Relaxed structures from a DFT study of Ge on W's site in free-standing monolayer 2H-WS2

They can include metastable forms and reference structures, such as a clean host or a free molecule. Learned potentials proposed many of the starting structures, and made any amorphous part.

A slab (GeS72W35, charge +1, net moment 3 μB), relaxed in HSE06:
108
Lattice="18.9535 0 0 -9.4768 16.4142 0 0 0 19" pbc="T T F"
S 6.326 1.826 7.94
S 9.476 1.826 7.938
S 12.627 1.826 7.94
S -1.587 4.611 7.921
S 1.587 4.61 7.921
S 4.745 4.565 7.94
S 7.899 4.56 7.941
S 11.054 4.561 7.941
S 14.208 4.566 7.94
S -3.163 7.306 7.939
S 0 7.313 7.941
S 3.163 7.305 7.939
S 6.319 7.294 7.938
S 9.477 7.293 7.941
S 12.633 7.294 7.938
S -4.732 10.022 7.939
S -1.577 10.033 7.937
S 1.576 10.032 7.937
S 4.731 10.022 7.939
S 7.895 10.022 7.94
S 11.058 10.022 7.94
S -6.278 12.735 7.923
S 6.277 12.734 7.922
S -3.144 12.758 7.942
S -0.001 12.763 7.938
S 3.143 12.757 7.942
S -4.691 15.483 7.922
S -1.569 15.501 7.939
S 1.568 15.501 7.939
S 4.69 15.483 7.921
S 3.161 1.824 7.956
S 15.793 1.825 7.956
S 0 1.882 7.983
S 9.477 12.764 7.956
S -7.847 15.473 7.984
S 7.846 15.472 7.982
Ge -0.001 0.001 9.5
W 9.476 0.003 9.5
W 4.751 2.743 9.5
W 7.902 2.736 9.5
W 11.051 2.736 9.499
W 14.202 2.743 9.499
W -1.611 2.835 9.5
W 1.611 2.834 9.5
W -3.164 5.487 9.499
W 0 5.491 9.499
W 3.163 5.487 9.5
W 6.32 5.475 9.5
W 9.477 5.471 9.5
W 12.633 5.475 9.499
W -1.582 8.216 9.499
W 1.582 8.216 9.5
W 4.741 8.205 9.5
W 7.895 8.202 9.5
W 11.058 8.202 9.5
W 14.212 8.206 9.5
W -6.307 10.931 9.5
W -3.153 10.936 9.5
W 0 10.943 9.5
W 3.152 10.936 9.5
W 6.306 10.931 9.5
W 9.476 10.928 9.5
W -7.828 13.601 9.501
W 7.827 13.601 9.5
W -4.722 13.669 9.501
W -1.571 13.676 9.5
W 1.57 13.676 9.5
W 4.721 13.669 9.5
W -6.217 16.392 9.501
W -3.144 16.41 9.5
W 3.142 16.41 9.499
W 6.216 16.392 9.499
S 3.161 1.825 11.044
S 15.793 1.825 11.043
S -0.001 1.883 11.017
S 9.476 12.764 11.045
S -7.847 15.473 11.017
S 7.846 15.473 11.016
S 6.326 1.827 11.06
S 9.477 1.826 11.061
S 12.627 1.826 11.059
S -1.588 4.611 11.078
S 1.587 4.61 11.078
S 4.745 4.566 11.06
S 7.899 4.561 11.059
S 11.054 4.561 11.058
S 14.208 4.566 11.059
S -3.163 7.306 11.06
S 0 7.313 11.058
S 3.163 7.305 11.06
S 6.319 7.294 11.061
S 9.477 7.292 11.059
S 12.634 7.294 11.061
S -4.732 10.022 11.06
S -1.577 10.032 11.062
S 1.576 10.032 11.062
S 4.731 10.022 11.06
S 7.895 10.021 11.06
S 11.058 10.022 11.06
S -6.278 12.734 11.079
S 6.277 12.734 11.078
S -3.144 12.757 11.058
S 0 12.763 11.062
S 3.143 12.757 11.058
S -4.691 15.483 11.079
S -1.569 15.501 11.061
S 1.568 15.501 11.06
S 4.69 15.483 11.078

A slab (GeS72W35, charge +1, net moment 1 μB), relaxed in HSE06:
108
Lattice="18.9535 0 0 -9.4768 16.4142 0 0 0 19" pbc="T T F"
S 0.009 2.02 7.755
S -1.599 4.686 7.79
S 1.616 4.651 7.812
S 3.187 1.792 7.898
S 6.329 1.815 7.895
S 9.477 1.819 7.883
S 12.634 1.812 7.872
S 15.806 1.759 7.859
S 4.76 4.567 7.876
S 7.906 4.559 7.888
S 11.056 4.559 7.883
S 14.207 4.565 7.856
S -3.174 7.331 7.877
S 0.003 7.35 7.86
S 3.176 7.327 7.878
S 6.331 7.303 7.899
S 9.48 7.299 7.905
S 12.629 7.306 7.894
S -4.755 10.049 7.916
S 1.58 10.049 7.894
S 4.747 10.036 7.913
S 7.905 10.032 7.942
S 11.05 10.037 7.944
S -1.591 10.054 7.894
S -3.18 12.772 7.929
S -0.01 12.769 7.901
S 3.158 12.754 7.918
S 4.697 15.447 7.901
S -4.739 15.481 7.936
S -1.586 15.496 7.903
S 1.569 15.492 7.896
S -6.358 12.79 7.976
S 6.338 12.755 7.964
S 9.479 12.761 8.008
S 7.892 15.517 8.111
S -7.986 15.615 8.155
W 1.612 2.836 9.348
W -1.541 2.856 9.278
W 4.754 2.748 9.443
W 7.908 2.734 9.448
W 11.061 2.729 9.437
W 14.228 2.736 9.406
W -3.165 5.485 9.412
W 0.004 5.508 9.388
W 3.172 5.497 9.423
W 6.326 5.473 9.447
W 12.644 5.468 9.436
W -1.581 8.223 9.437
W 1.583 8.22 9.439
W 6.328 -0.001 9.472
W 9.474 0.003 9.451
W 9.483 5.467 9.45
W 4.742 8.207 9.459
W 7.901 8.193 9.476
W 11.059 8.193 9.474
W 14.21 8.211 9.456
W -6.315 10.937 9.504
W -3.163 10.941 9.473
W -0.005 10.947 9.458
W 3.154 10.933 9.47
W 6.305 10.92 9.501
W 9.475 10.913 9.529
W -4.74 13.675 9.514
W -1.579 13.677 9.47
W 1.568 13.671 9.464
W 4.719 13.656 9.499
W 6.2 16.345 9.494
W -6.231 16.408 9.542
W 3.147 16.409 9.452
W 7.884 13.588 9.591
W 11.046 13.616 9.603
Ge 9.461 15.966 9.914
S 0.014 1.799 10.784
S 15.869 1.838 10.913
S -1.556 4.565 10.943
S 6.328 1.84 11.014
S 9.487 1.828 11.007
S 12.657 1.839 10.989
S 3.142 1.885 10.986
S 14.231 4.547 10.978
S 1.57 4.59 10.96
S 4.74 4.573 10.997
S 7.904 4.556 11.007
S 11.069 4.55 10.998
S -3.153 7.289 10.993
S 0 7.296 10.982
S 3.154 7.296 11.003
S 6.315 7.279 11.02
S 9.482 7.271 11.027
S 12.647 7.273 11.016
S -4.726 10.011 11.039
S -1.576 10.023 11.018
S 1.568 10.022 11.017
S 4.717 10.004 11.04
S 3.126 12.746 11.038
S -3.14 12.754 11.043
S -0.004 12.762 11.026
S -1.563 15.507 11.023
S 1.564 15.506 11.013
S 7.881 9.986 11.062
S 11.071 9.988 11.061
S -6.283 12.721 11.103
S 6.261 12.702 11.096
S 9.473 12.684 11.147
S -4.666 15.495 11.084
S 4.648 15.477 11.063
S -7.723 15.45 11.245
S 7.678 15.417 11.219

A slab (GeS72W35, charge +1, net moment 1 μB), relaxed in HSE06:
108
Lattice="18.9535 0 0 -9.4768 16.4142 0 0 0 19" pbc="T T F"
S 6.326 1.827 7.941
S 9.477 1.827 7.937
S 12.627 1.827 7.939
S -1.587 4.614 7.921
S 1.588 4.613 7.921
S 4.745 4.567 7.939
S 7.9 4.561 7.94
S 11.054 4.561 7.94
S 14.209 4.568 7.938
S -3.163 7.308 7.938
S 0 7.315 7.94
S 3.163 7.307 7.938
S 6.32 7.294 7.938
S 9.477 7.293 7.94
S 12.634 7.295 7.938
S -4.73 10.023 7.939
S -1.576 10.034 7.936
S 1.576 10.034 7.936
S 4.73 10.022 7.938
S 7.895 10.021 7.94
S 11.059 10.022 7.941
S -6.275 12.733 7.921
S 6.275 12.732 7.919
S -3.144 12.759 7.942
S 0 12.764 7.937
S 3.143 12.758 7.941
S -4.691 15.483 7.921
S -1.569 15.501 7.939
S 1.568 15.501 7.938
S 4.69 15.483 7.919
S 3.163 1.824 7.957
S 15.792 1.824 7.955
S 0.001 1.886 7.984
S 9.477 12.764 7.959
S -7.85 15.471 7.987
S 7.85 15.47 7.984
Ge -0.001 0 9.499
W 9.477 0.004 9.499
W 4.75 2.745 9.5
W 7.903 2.737 9.499
W 11.051 2.737 9.499
W 14.204 2.745 9.498
W -1.609 2.837 9.499
W 1.61 2.836 9.499
W -3.164 5.49 9.498
W 0 5.494 9.499
W 3.164 5.49 9.499
W 6.321 5.475 9.499
W 9.477 5.472 9.499
W 12.633 5.476 9.499
W -1.582 8.218 9.499
W 1.582 8.218 9.499
W 4.741 8.206 9.499
W 7.895 8.202 9.5
W 11.059 8.202 9.5
W 14.213 8.206 9.499
W -6.304 10.931 9.5
W -3.151 10.936 9.499
W 0 10.944 9.499
W 3.152 10.936 9.499
W 6.304 10.93 9.5
W 9.477 10.929 9.5
W -7.822 13.599 9.501
W 7.822 13.599 9.5
W -4.723 13.669 9.5
W -1.57 13.677 9.5
W 1.569 13.677 9.499
W 4.723 13.669 9.499
W -6.213 16.394 9.501
W -3.143 16.409 9.5
W 3.142 16.41 9.498
W 6.213 16.393 9.498
S 3.163 1.825 11.044
S 15.791 1.824 11.041
S 0 1.887 11.015
S 9.476 12.764 11.042
S -7.85 15.471 11.015
S 7.849 15.471 11.014
S 6.327 1.827 11.059
S 9.477 1.827 11.061
S 12.627 1.827 11.057
S -1.587 4.614 11.077
S 1.588 4.614 11.077
S 4.745 4.568 11.06
S 7.9 4.561 11.058
S 11.054 4.561 11.058
S 14.209 4.567 11.059
S -3.163 7.307 11.06
S 0 7.315 11.058
S 3.163 7.307 11.06
S 6.32 7.294 11.061
S 9.477 7.293 11.058
S 12.634 7.294 11.061
S -4.73 10.022 11.06
S -1.576 10.033 11.062
S 1.576 10.033 11.062
S 4.73 10.022 11.06
S 7.894 10.021 11.059
S 11.059 10.021 11.059
S -6.274 12.733 11.081
S 6.274 12.732 11.079
S -3.143 12.758 11.058
S 0 12.764 11.062
S 3.143 12.758 11.057
S -4.69 15.483 11.08
S -1.568 15.501 11.06
S 1.568 15.501 11.06
S 4.69 15.484 11.078

A slab (GeS72W35, net moment 2 μB), relaxed in HSE06:
108
Lattice="18.9535 0 0 -9.4768 16.4142 0 0 0 19" pbc="T T F"
S 3.193 1.843 7.946
S 6.338 1.826 7.943
S 9.482 1.826 7.94
S 12.631 1.823 7.941
S -1.578 4.604 7.921
S 1.596 4.6 7.929
S 4.751 4.575 7.943
S 7.906 4.564 7.94
S 11.06 4.561 7.942
S 14.216 4.56 7.942
S -3.16 7.302 7.94
S 0.002 7.308 7.942
S 3.162 7.307 7.936
S 6.322 7.298 7.94
S 9.481 7.297 7.942
S 12.637 7.296 7.939
S -4.733 10.026 7.94
S -1.58 10.03 7.937
S 1.571 10.029 7.937
S 4.724 10.019 7.938
S 7.894 10.027 7.94
S 11.057 10.031 7.942
S -6.278 12.746 7.921
S 6.26 12.725 7.922
S -3.147 12.762 7.942
S -0.006 12.76 7.937
S 3.132 12.751 7.939
S -4.695 15.497 7.929
S -1.567 15.498 7.936
S 1.562 15.496 7.938
S 4.674 15.473 7.922
S 15.805 1.815 7.962
S 0.017 1.863 7.993
S 9.474 12.78 7.962
S -7.855 15.498 7.993
S 7.808 15.45 7.983
Ge 0.032 0.018 9.502
W 3.251 0.023 9.501
W 9.475 0 9.499
W 4.761 2.749 9.5
W 7.91 2.742 9.499
W 11.058 2.736 9.499
W 14.209 2.735 9.5
W -1.595 2.831 9.5
W 1.646 2.804 9.501
W -3.156 5.482 9.5
W 0.005 5.487 9.5
W 3.165 5.498 9.5
W 6.33 5.48 9.499
W 9.482 5.474 9.499
W 12.639 5.475 9.499
W -4.739 8.207 9.499
W -1.58 8.215 9.499
W 1.583 8.214 9.499
W 4.737 8.205 9.499
W 7.898 8.209 9.499
W 11.061 8.208 9.499
W -6.306 10.94 9.5
W -3.153 10.938 9.499
W -0.005 10.94 9.499
W 3.145 10.932 9.499
W 6.297 10.925 9.5
W 9.473 10.938 9.5
W -7.822 13.618 9.5
W 7.804 13.601 9.5
W -4.722 13.675 9.5
W -1.571 13.677 9.499
W 1.563 13.672 9.499
W 4.704 13.658 9.5
W -3.133 16.406 9.5
W 3.133 16.405 9.5
W 6.204 16.372 9.5
S 15.804 1.815 11.038
S 0.018 1.864 11.009
S 9.474 12.779 11.038
S -7.854 15.497 11.009
S 7.808 15.45 11.018
S 3.194 1.844 11.055
S 6.338 1.827 11.056
S 9.482 1.826 11.059
S 12.631 1.823 11.059
S -1.578 4.605 11.079
S 1.597 4.601 11.071
S 4.751 4.576 11.056
S 7.906 4.564 11.059
S 11.06 4.562 11.057
S 14.216 4.56 11.057
S -3.16 7.303 11.058
S 0.002 7.308 11.057
S 3.162 7.308 11.063
S 6.323 7.298 11.059
S 9.481 7.297 11.057
S 12.637 7.296 11.06
S -4.733 10.026 11.058
S -1.58 10.03 11.062
S 1.571 10.029 11.061
S 4.724 10.018 11.06
S 7.894 10.027 11.059
S 11.057 10.031 11.057
S -6.277 12.745 11.079
S 6.26 12.724 11.078
S -3.147 12.762 11.057
S -0.006 12.76 11.061
S 3.132 12.751 11.06
S -4.694 15.496 11.071
S -1.567 15.498 11.063
S 1.562 15.496 11.061
S 4.673 15.473 11.078

A slab (GeS72W35, net moment 2 μB), relaxed in HSE06:
108
Lattice="18.9535 0 0 -9.4768 16.4142 0 0 0 19" pbc="T T F"
S 0 1.999 7.798
S -1.603 4.651 7.843
S 1.602 4.651 7.843
S 3.172 1.786 7.914
S 6.325 1.813 7.916
S 9.477 1.819 7.915
S 12.628 1.813 7.916
S 15.781 1.786 7.913
S 4.749 4.566 7.9
S 7.901 4.558 7.917
S 11.052 4.558 7.916
S 14.204 4.566 7.9
S -3.172 7.325 7.906
S 0 7.343 7.891
S 3.172 7.325 7.906
S 6.325 7.301 7.925
S 9.477 7.297 7.932
S 12.629 7.302 7.925
S -4.746 10.039 7.938
S -1.583 10.049 7.92
S 1.583 10.049 7.92
S 4.746 10.039 7.937
S -3.165 12.763 7.946
S 0 12.768 7.927
S 3.165 12.763 7.946
S -4.716 15.469 7.939
S -1.575 15.493 7.927
S 1.575 15.493 7.927
S 4.716 15.469 7.939
S 7.901 10.031 7.962
S 11.053 10.031 7.962
S -6.333 12.765 7.977
S 6.333 12.765 7.977
S 9.477 12.754 8.011
S -7.925 15.547 8.123
S 7.924 15.547 8.123
W -1.585 2.83 9.363
W 1.584 2.83 9.364
W 0 5.507 9.423
W 9.477 0 9.481
W 4.742 2.743 9.46
W 7.9 2.732 9.474
W 11.054 2.732 9.474
W 14.212 2.743 9.459
W -3.165 5.494 9.451
W 3.165 5.494 9.451
W 6.318 5.47 9.472
W 9.477 5.466 9.479
W 12.636 5.47 9.471
W -4.74 8.209 9.483
W -1.581 8.221 9.466
W 1.581 8.221 9.466
W 4.74 8.209 9.483
W 7.896 8.194 9.498
W 11.057 8.194 9.498
W -6.307 10.93 9.52
W -3.156 10.937 9.495
W 0 10.946 9.484
W 3.156 10.937 9.495
W 6.306 10.93 9.519
W 9.477 10.916 9.54
W -4.728 13.666 9.524
W -1.573 13.674 9.493
W 1.573 13.674 9.492
W 4.728 13.666 9.524
W -6.216 16.388 9.537
W -3.145 16.406 9.489
W 3.145 16.406 9.489
W 6.215 16.388 9.537
W 7.885 13.597 9.591
W 11.068 13.597 9.591
Ge 9.477 16.021 9.823
S 0 1.787 10.818
S 6.315 1.834 11.031
S 9.477 1.826 11.036
S 12.639 1.834 11.031
S 3.124 1.863 10.989
S 15.829 1.863 10.989
S -1.565 4.58 10.987
S 1.565 4.58 10.987
S 4.731 4.563 11.019
S 7.894 4.554 11.032
S 11.059 4.554 11.032
S 14.222 4.563 11.019
S -3.153 7.296 11.027
S 0 7.299 11.013
S 3.152 7.296 11.027
S 6.31 7.279 11.044
S 12.643 7.279 11.044
S -1.572 10.024 11.043
S 1.572 10.024 11.043
S -1.564 15.503 11.046
S 1.564 15.503 11.046
S 9.477 7.275 11.051
S -4.722 10.011 11.061
S 4.722 10.011 11.061
S 7.883 9.995 11.078
S 11.07 9.995 11.078
S -6.275 12.717 11.112
S 6.275 12.717 11.112
S 9.477 12.699 11.14
S -3.136 12.751 11.062
S 0 12.761 11.051
S 3.136 12.751 11.061
S -4.665 15.486 11.094
S 4.665 15.485 11.094
S -7.737 15.441 11.202
S 7.737 15.441 11.201

A slab (GeS72W35), relaxed in HSE06:
108
Lattice="18.9535 0 0 -9.4768 16.4142 0 0 0 19" pbc="T T F"
S 6.315 1.822 7.943
S 9.474 1.823 7.94
S 12.622 1.822 7.942
S -1.592 4.616 7.926
S 1.581 4.644 7.909
S 4.736 4.556 7.943
S 7.893 4.557 7.943
S 11.051 4.559 7.941
S 14.207 4.567 7.945
S -3.164 7.312 7.936
S -0.003 7.323 7.941
S 3.163 7.314 7.941
S 6.317 7.292 7.94
S 9.475 7.29 7.941
S 12.632 7.293 7.94
S -4.727 10.02 7.936
S -1.574 10.034 7.937
S 1.58 10.038 7.936
S 4.733 10.028 7.938
S 7.889 10.019 7.943
S 11.061 10.019 7.945
S -6.282 12.73 7.93
S -3.137 12.75 7.94
S 6.296 12.744 7.934
S 9.483 12.741 7.946
S 0.007 12.762 7.936
S 3.152 12.761 7.941
S -4.663 15.461 7.911
S -1.561 15.495 7.941
S 1.573 15.497 7.938
S 4.702 15.49 7.931
S 3.119 1.803 7.982
S 15.783 1.84 7.952
S 0.007 1.915 7.994
S -7.812 15.466 7.991
S 7.875 15.496 8.003
W 4.733 2.731 9.5
W 7.895 2.731 9.5
W 11.048 2.736 9.5
W 14.2 2.737 9.501
W 17.311 2.832 9.502
W 1.572 2.895 9.5
W -3.162 5.502 9.5
W 0 5.505 9.5
W 3.158 5.494 9.5
W 6.313 5.471 9.5
W 9.473 5.468 9.5
W 12.628 5.475 9.5
W -4.74 8.207 9.5
W -1.585 8.221 9.499
W 1.582 8.226 9.499
W 4.741 8.212 9.5
W 7.895 8.198 9.5
W 11.055 8.198 9.5
W -6.294 10.924 9.5
W -3.15 10.931 9.499
W 0.004 10.944 9.499
W 3.155 10.94 9.5
W 6.302 10.931 9.501
W 9.473 10.926 9.501
W 7.876 13.618 9.502
W 11.091 13.578 9.502
W -4.708 13.661 9.5
W -1.562 13.669 9.499
W 1.575 13.675 9.5
W 4.724 13.671 9.501
W -6.188 16.327 9.5
Ge -9.468 16.404 9.506
W -3.139 16.403 9.5
W 0.005 16.413 9.5
W 3.14 16.406 9.501
W 6.248 16.409 9.502
S 3.119 1.803 11.019
S 0.007 1.917 11.01
S -7.81 15.465 11.013
S 7.874 15.495 11.004
S 6.315 1.822 11.057
S 9.474 1.823 11.059
S 12.621 1.822 11.059
S 15.782 1.841 11.051
S -1.592 4.617 11.076
S 1.581 4.645 11.091
S 4.736 4.556 11.056
S 7.893 4.557 11.056
S 11.051 4.56 11.058
S 14.207 4.568 11.055
S -3.164 7.312 11.063
S -0.003 7.323 11.058
S 3.163 7.314 11.058
S 6.316 7.292 11.059
S 9.475 7.289 11.059
S 12.632 7.293 11.06
S -4.726 10.019 11.063
S -1.573 10.034 11.062
S 1.58 10.038 11.063
S 4.732 10.027 11.062
S 7.889 10.018 11.058
S 11.061 10.018 11.056
S -6.28 12.729 11.072
S -3.136 12.75 11.059
S 6.295 12.743 11.069
S 9.484 12.739 11.058
S 0.006 12.761 11.063
S 3.151 12.761 11.059
S -4.663 15.461 11.09
S -1.561 15.495 11.058
S 1.572 15.497 11.062
S 4.7 15.49 11.071

A slab (GeS72W35), relaxed in HSE06:
108
Lattice="18.9535 0 0 -9.4768 16.4142 0 0 0 19" pbc="T T F"
S 0 1.998 7.8
S -1.602 4.65 7.845
S 1.602 4.65 7.845
S 3.171 1.788 7.917
S 6.325 1.813 7.918
S 9.477 1.819 7.917
S 12.628 1.813 7.918
S 15.783 1.788 7.917
S 4.75 4.565 7.903
S 7.901 4.558 7.918
S 11.053 4.558 7.918
S 14.204 4.565 7.903
S -3.172 7.324 7.908
S 0 7.342 7.893
S 3.172 7.324 7.908
S 6.325 7.302 7.926
S 9.477 7.298 7.933
S 12.629 7.302 7.926
S -4.746 10.039 7.938
S -1.583 10.048 7.921
S 1.583 10.048 7.921
S 4.746 10.039 7.938
S -3.164 12.763 7.947
S 0 12.768 7.929
S 3.164 12.763 7.947
S -4.714 15.469 7.94
S -1.574 15.493 7.928
S 1.574 15.493 7.928
S 4.714 15.469 7.94
S 7.901 10.032 7.963
S 11.053 10.032 7.963
S -6.332 12.766 7.978
S 6.332 12.766 7.978
S 9.477 12.756 8.011
S -7.92 15.548 8.122
S 7.92 15.548 8.122
W -1.586 2.832 9.368
W 1.586 2.832 9.367
W 0 5.505 9.425
W 9.477 0 9.483
W 4.743 2.742 9.462
W 7.9 2.732 9.476
W 11.054 2.732 9.476
W 14.211 2.742 9.462
W -3.164 5.494 9.453
W 3.165 5.494 9.453
W 6.318 5.471 9.473
W 9.477 5.467 9.481
W 12.636 5.471 9.473
W -4.74 8.209 9.485
W -1.581 8.221 9.467
W 1.582 8.221 9.468
W 4.74 8.209 9.485
W 7.896 8.195 9.499
W 11.057 8.195 9.499
W -6.306 10.93 9.52
W -3.156 10.936 9.496
W 0 10.945 9.485
W 3.156 10.936 9.496
W 6.306 10.93 9.52
W 9.477 10.917 9.541
W -4.727 13.666 9.525
W -1.573 13.674 9.494
W 1.573 13.674 9.494
W 4.727 13.666 9.525
W -6.214 16.386 9.538
W -3.144 16.406 9.491
W 3.144 16.406 9.491
W 6.214 16.386 9.538
W 7.885 13.6 9.591
W 11.068 13.6 9.591
Ge 9.477 16.025 9.818
S 0 1.788 10.822
S 6.316 1.834 11.034
S 9.477 1.826 11.037
S 12.638 1.834 11.034
S 3.123 1.864 10.991
S 15.83 1.863 10.991
S -1.566 4.582 10.99
S 1.566 4.582 10.99
S 4.732 4.563 11.021
S 7.895 4.555 11.034
S 11.059 4.555 11.034
S 14.222 4.563 11.021
S -3.153 7.296 11.029
S 0 7.298 11.014
S 3.153 7.296 11.029
S 6.311 7.28 11.045
S 12.643 7.28 11.045
S -1.572 10.024 11.044
S 1.572 10.024 11.044
S -1.564 15.502 11.048
S 1.564 15.502 11.048
S 9.477 7.276 11.052
S -4.722 10.011 11.061
S 4.722 10.011 11.061
S 7.884 9.996 11.078
S 11.07 9.996 11.078
S -6.275 12.719 11.112
S 6.275 12.719 11.112
S 9.477 12.701 11.14
S -3.136 12.751 11.063
S 0 12.76 11.052
S 3.136 12.751 11.063
S -4.663 15.485 11.096
S 4.663 15.485 11.096
S -7.737 15.443 11.2
S 7.737 15.443 11.2

A slab (GeS72W35, charge +2, net moment 2 μB), relaxed in HSE06:
108
Lattice="18.9535 0 0 -9.4768 16.4142 0 0 0 19" pbc="T T F"
S 6.319 1.828 7.939
S 9.476 1.825 7.935
S 12.624 1.827 7.939
S -1.595 4.618 7.919
S 1.581 4.629 7.912
S 4.743 4.558 7.939
S 7.896 4.559 7.942
S 11.051 4.561 7.939
S 14.204 4.568 7.939
S -3.166 7.309 7.937
S -0.002 7.318 7.942
S 3.164 7.305 7.942
S 6.319 7.293 7.935
S 9.475 7.29 7.939
S 12.631 7.292 7.937
S -4.73 10.018 7.937
S -1.576 10.033 7.937
S 1.579 10.036 7.935
S 4.734 10.023 7.938
S 7.895 10.018 7.939
S 11.058 10.017 7.939
S -6.276 12.724 7.92
S 6.286 12.739 7.923
S -3.14 12.754 7.941
S 0.004 12.764 7.935
S 3.148 12.76 7.941
S -4.677 15.469 7.912
S -1.568 15.502 7.942
S 1.571 15.502 7.938
S 4.698 15.488 7.922
S 3.129 1.807 7.965
S 15.789 1.833 7.954
S 0 1.909 7.981
S 9.481 12.756 7.953
S -7.824 15.461 7.98
S 7.868 15.486 7.984
Ge 0.001 0.002 9.5
W 6.325 -0.001 9.5
W 9.479 0.006 9.5
W 12.623 -0.001 9.5
W 4.738 2.735 9.5
W 7.899 2.73 9.5
W 11.047 2.737 9.5
W 14.199 2.745 9.5
W -1.624 2.845 9.5
W 1.593 2.877 9.5
W -3.168 5.493 9.5
W -0.004 5.493 9.5
W 3.161 5.478 9.5
W 6.314 5.476 9.5
W 9.475 5.47 9.5
W 12.629 5.475 9.5
W -1.585 8.218 9.5
W 1.582 8.222 9.5
W 4.745 8.206 9.5
W 7.894 8.198 9.5
W 11.056 8.199 9.5
W 14.21 8.204 9.5
W -6.304 10.924 9.5
W -3.152 10.933 9.5
W 0.003 10.944 9.5
W 3.155 10.937 9.5
W 6.31 10.932 9.5
W 9.477 10.923 9.5
W -7.827 13.587 9.5
W 7.84 13.607 9.5
W -4.721 13.665 9.5
W -1.566 13.673 9.5
W 1.573 13.678 9.5
W 4.728 13.672 9.5
W -6.191 16.355 9.499
W 6.227 16.399 9.5
S 3.128 1.807 11.034
S 15.789 1.833 11.046
S -0.001 1.908 11.019
S 9.481 12.756 11.046
S -7.824 15.461 11.019
S 7.868 15.486 11.016
S 6.319 1.828 11.061
S 9.476 1.825 11.064
S 12.624 1.827 11.061
S -1.595 4.618 11.08
S 1.581 4.629 11.088
S 4.743 4.558 11.061
S 7.896 4.559 11.058
S 11.051 4.561 11.061
S 14.204 4.568 11.061
S -3.166 7.309 11.063
S -0.002 7.318 11.058
S 3.164 7.305 11.058
S 6.319 7.294 11.064
S 9.475 7.289 11.061
S 12.631 7.292 11.063
S -4.73 10.018 11.063
S -1.576 10.034 11.063
S 1.58 10.036 11.064
S 4.734 10.024 11.061
S 7.894 10.019 11.061
S 11.058 10.017 11.061
S -6.276 12.724 11.08
S 6.286 12.739 11.077
S -3.14 12.754 11.058
S 0.004 12.764 11.064
S 3.148 12.76 11.058
S -4.677 15.469 11.088
S -1.568 15.502 11.058
S 1.571 15.502 11.061
S 4.698 15.488 11.077

A slab (GeS72W35, charge -1, net moment 1 μB), relaxed in r2SCAN+rVV10:
108
Lattice="19.0199 0 0 -9.5099 16.4717 0 0 0 19" pbc="T T F"
S 3.184 1.84 7.946
S 6.352 1.828 7.942
S 9.513 1.829 7.939
S 12.681 1.826 7.94
S -1.586 4.644 7.914
S 1.597 4.631 7.923
S 4.761 4.585 7.942
S 7.93 4.574 7.941
S 11.099 4.572 7.942
S 14.269 4.575 7.94
S -3.172 7.337 7.938
S 0.002 7.346 7.938
S 3.173 7.337 7.935
S 6.342 7.319 7.94
S 9.513 7.316 7.94
S 12.683 7.318 7.939
S -4.746 10.061 7.936
S -1.583 10.071 7.935
S 1.579 10.069 7.936
S 4.742 10.055 7.934
S 7.919 10.055 7.941
S 11.102 10.056 7.941
S -6.31 12.786 7.925
S -3.159 12.804 7.94
S -0.004 12.806 7.935
S 3.149 12.796 7.938
S 6.3 12.774 7.924
S 9.508 12.791 7.943
S -4.716 15.542 7.925
S 1.57 15.549 7.937
S 4.694 15.522 7.914
S -1.576 15.55 7.936
S 15.873 1.816 7.964
S 0.005 1.91 7.984
S -7.896 15.542 7.993
S 7.857 15.514 7.984
W 3.251 -0.001 9.5
W 4.765 2.749 9.501
W 7.933 2.744 9.503
W 11.098 2.74 9.502
W 14.269 2.742 9.5
W 1.642 2.834 9.499
W -1.591 2.869 9.499
W -3.167 5.513 9.501
W 0.002 5.523 9.501
W 3.172 5.521 9.501
W 6.346 5.493 9.503
W 9.514 5.488 9.503
W 12.685 5.49 9.502
W -4.754 8.239 9.502
W 1.589 8.249 9.502
W 4.753 8.237 9.502
W 7.926 8.229 9.502
W 11.099 8.229 9.502
W -1.585 8.251 9.502
W -6.32 10.972 9.501
W -3.164 10.976 9.502
W -0.003 10.982 9.502
W 3.16 10.97 9.502
W 6.314 10.964 9.501
W 9.51 10.969 9.501
W 7.882 13.634 9.499
W -4.74 13.717 9.501
W -1.577 13.722 9.502
W 1.571 13.718 9.502
W 4.727 13.708 9.5
W 11.129 13.655 9.499
W 6.23 16.413 9.499
Ge -9.503 16.466 9.496
W -3.151 16.458 9.502
W -0.002 16.468 9.502
W 3.15 16.457 9.501
S 15.874 1.815 11.033
S 0.004 1.907 11.01
S -7.898 15.542 11.005
S 7.858 15.515 11.011
S 3.182 1.84 11.054
S 6.35 1.827 11.062
S 9.514 1.828 11.065
S 12.683 1.826 11.062
S -1.585 4.642 11.086
S 1.597 4.629 11.078
S 4.76 4.584 11.061
S 7.929 4.574 11.065
S 11.1 4.572 11.063
S 14.27 4.574 11.062
S -3.171 7.336 11.066
S 0.002 7.345 11.065
S 3.173 7.337 11.07
S 6.342 7.319 11.065
S 9.513 7.317 11.065
S 12.683 7.317 11.065
S -4.747 10.061 11.068
S -1.583 10.071 11.069
S 1.579 10.069 11.069
S 4.743 10.056 11.069
S 7.919 10.056 11.061
S 11.102 10.058 11.062
S -6.312 12.788 11.076
S -3.16 12.805 11.064
S -0.004 12.806 11.07
S 3.15 12.796 11.065
S 6.301 12.776 11.076
S 9.507 12.793 11.056
S -4.717 15.542 11.077
S 1.571 15.549 11.066
S 4.696 15.523 11.086
S -1.576 15.55 11.068
